Relaxed surfaces of Bi2InSe4 (R-3m)

Miller indices refer to the conventional cell with roughly a = 4.2 Å, c = 40.3 Å. A slab's termination, or an adsorbate's site, needn't be the most stable one. Unless it was free, the lattice is the bulk crystal's, which may come from another functional.

A (0001) slab (2 Bi, 1 In and 4 Se atoms), relaxed in RPBE:
7
Lattice="4.1535 0 0 -2.0768 3.5971 0 0 0 24.8738" pbc="T T F"
Se 0 0 7.063
Bi 0 2.398 8.651
Se 2.077 1.199 10.694
In 0 0 12.437
Se 0 2.398 14.179
Bi 2.077 1.199 16.223
Se 0 0 17.811

A (0001) slab with N added as an adsorbate (6 Bi, 3 In, 1 N and 12 Se atoms), relaxed in RPBE with the first 15 atoms held:
22
Lattice="0 7.1941 0 -6.2303 3.5971 0 0 0 24.8738" pbc="T T F"
Se 0 0 5.813
Se -2.077 3.597 5.813
Se -4.154 7.194 5.813
Bi -4.154 2.398 7.401
Bi 0 2.398 7.401
Bi -2.077 5.995 7.401
Se -2.077 1.199 9.444
Se -4.154 4.796 9.444
Se 0 4.796 9.444
In 0 0 11.187
In -2.077 3.597 11.187
In -4.154 7.194 11.187
Se -4.154 2.398 12.929
Se 0 2.398 12.929
Se -2.077 5.995 12.929
Bi -4.196 4.702 14.974
Bi -6.17 8.477 14.974
Bi -1.946 1.123 15.814
N -5.88 3.395 15.871
Se -2.093 3.849 16.69
Se -4.38 7.082 16.69
Se -0.272 0.157 17.655

A (0001) slab (6 Bi, 3 In and 12 Se atoms), relaxed in RPBE with the first 15 atoms held:
21
Lattice="0 7.1941 0 -6.2303 3.5971 0 0 0 24.8738" pbc="T T F"
Se 0 0 5.813
Se -2.077 3.597 5.813
Se -4.154 7.194 5.813
Bi -4.154 2.398 7.401
Bi 0 2.398 7.401
Bi -2.077 5.995 7.401
Se -2.077 1.199 9.444
Se -4.154 4.796 9.444
Se 0 4.796 9.444
In 0 0 11.187
In -2.077 3.597 11.187
In -4.154 7.194 11.187
Se -4.154 2.398 12.929
Se 0 2.398 12.929
Se -2.077 5.995 12.929
Bi -2.083 1.203 14.975
Bi -4.155 4.799 14.975
Bi -0.003 4.796 14.975
Se -0.005 0.003 16.561
Se -2.08 3.598 16.568
Se -4.156 7.196 16.568
